Relaxed structures: Cmcm HfGe2(010) on F-43m BN(110)

2 cells of HfGe2(010) on 3 of BN(110), with [001] along [001]; the film is strained by +1.3% and −3.3% in the plane and +1.1% along its normal. The learned potential PET-MAD placed the film on the substrate, for up to three pairs of terminations. DFT then relaxed up to 6 Å on each side of the interface, with the rest of the substrate held and the rest of the film rigid, and the same atoms of each slab alone.

The strained slab of Cmcm HfGe2(010) alone (16 Ge and 8 Hf atoms), relaxed in r2SCAN+rVV10:
24
Lattice="0 3.6106 0 -7.6592 0 0 0 0 25.6" pbc="T T F"
Ge -7.029 0.665 6.321
Ge -3.199 0.665 6.321
Hf -5.114 2.47 6.537
Hf -1.284 2.47 6.537
Ge -7.028 2.471 8.573
Ge -3.199 2.471 8.573
Hf -5.114 0.666 9.442
Hf -1.284 0.666 9.442
Ge -7.028 0.666 11.582
Ge -3.198 0.666 11.582
Ge -5.115 2.471 11.611
Ge -1.286 2.471 11.611
Hf -7.029 2.472 13.762
Hf -3.2 2.472 13.762
Ge -5.115 0.667 14.477
Ge -1.285 0.667 14.477
Ge -5.12 2.469 16.373
Ge -1.29 2.469 16.373
Hf -7.035 0.663 16.754
Hf -3.206 0.663 16.754
Ge -5.126 0.664 19.072
Ge -1.297 0.664 19.072
Ge -7.039 2.471 19.053
Ge -3.209 2.471 19.053

The interface (33 B, 16 Ge, 8 Hf and 33 N atoms), relaxed in r2SCAN+rVV10:
90
Lattice="0 3.6106 0 -7.6592 0 0 0 0 40.96" pbc="T T F"
N -6.383 2.765 6.69
N -3.83 2.765 6.69
N -1.277 2.765 6.69
B -5.107 3.421 6.909
B -2.554 3.421 6.909
B -0.001 3.421 6.909
N -5.106 0.923 7.93
N -2.553 0.923 7.93
N 0 0.923 7.93
B -6.383 1.801 7.913
B -3.83 1.801 7.913
B -1.277 1.801 7.913
N -6.383 2.706 9.237
N -3.83 2.706 9.237
N -1.277 2.706 9.237
B -5.106 3.607 9.254
B -2.553 3.607 9.254
B 0 3.607 9.254
N -5.106 0.903 10.506
N -2.553 0.903 10.506
N 0 0.903 10.506
B -6.383 1.805 10.506
B -3.83 1.805 10.506
B -1.276 1.805 10.506
B -5.106 0 11.782
B -2.553 0 11.782
B 0 0 11.782
N -6.383 2.708 11.782
N -3.83 2.708 11.782
N -1.276 2.708 11.782
N -5.106 0.903 13.059
N -2.553 0.903 13.059
N 0 0.903 13.059
B -6.383 1.805 13.059
B -3.83 1.805 13.059
B -1.276 1.805 13.059
B -5.106 0 14.335
B -2.553 0 14.335
B 0 0 14.335
N -6.383 2.708 14.335
N -3.83 2.708 14.335
N -1.276 2.708 14.335
N -5.106 0.903 15.612
N -2.553 0.903 15.612
N 0 0.903 15.612
B -6.383 1.805 15.612
B -3.83 1.805 15.612
B -1.276 1.805 15.612
B -5.107 0.002 16.906
N -6.38 2.706 16.89
N -3.832 2.707 16.89
N -1.276 2.703 16.864
B -7.654 3.6 16.863
B -2.558 3.599 16.863
N -5.105 0.914 18.22
N -2.553 0.913 18.172
N 0.001 0.913 18.172
B -6.373 1.797 18.213
B -3.838 1.798 18.213
B -1.276 1.785 18.168
B -2.537 3.433 19.196
B -0.015 3.431 19.196
N -6.417 2.749 19.438
N -1.276 2.738 19.371
N -3.795 2.751 19.44
B -5.107 3.538 19.475
Ge -5.11 0.566 21.643
Ge -7.094 2.22 21.864
Ge -3.127 2.219 21.857
Ge -1.281 0.493 21.988
Hf -5.109 2.346 23.896
Hf -1.279 2.311 24.201
Ge -6.988 0.514 24.685
Ge -3.229 0.514 24.684
Ge -7.023 2.307 26.529
Ge -3.194 2.307 26.529
Hf -5.109 0.501 27.25
Hf -1.28 0.501 27.25
Ge -7.024 0.5 29.4
Ge -3.195 0.5 29.4
Ge -5.112 2.305 29.429
Ge -1.282 2.305 29.429
Hf -7.024 2.304 31.544
Hf -3.195 2.304 31.544
Ge -5.111 0.5 32.359
Ge -1.281 0.5 32.359
Hf -7.026 0.497 34.318
Hf -3.197 0.497 34.318
Ge -5.11 2.302 34.48
Ge -1.28 2.302 34.48

The strained slab of Cmcm HfGe2(010) alone (16 Ge and 8 Hf atoms), relaxed in r2SCAN+rVV10:
24
Lattice="0 3.6106 0 -7.6592 0 0 0 0 25.6" pbc="T T F"
Ge -7.013 2.365 6.349
Ge -3.183 2.365 6.349
Ge -5.098 0.56 6.482
Ge -1.268 0.56 6.482
Hf -5.096 2.364 8.806
Hf -1.267 2.364 8.806
Ge -7.011 0.558 9.233
Ge -3.182 0.558 9.233
Ge -7.01 2.364 11.127
Ge -3.181 2.364 11.127
Hf -5.097 0.558 11.848
Hf -1.267 0.558 11.848
Ge -7.011 0.557 13.997
Ge -3.182 0.557 13.997
Ge -5.099 2.362 14.027
Ge -1.269 2.362 14.027
Hf -7.011 2.361 16.142
Hf -3.182 2.361 16.142
Ge -5.098 0.557 16.957
Ge -1.268 0.557 16.957
Hf -7.013 0.554 18.916
Hf -3.184 0.554 18.916
Ge -5.097 2.359 19.078
Ge -1.268 2.359 19.078
